Relaxed crystal structures

Fe2O3 (Pnma), relaxed in r2SCAN+U:
{"group": "Pnma", "cell": {"a": 6.026, "b": 10.612, "c": 5.373}, "sites": [["Fe", "8d", 0.1607, 0.0865, 0.0855], ["O", "8d", 0.1262, -0.027, 0.8071], ["O", "4c", 0.1879, 0.25, 0.0175]]}
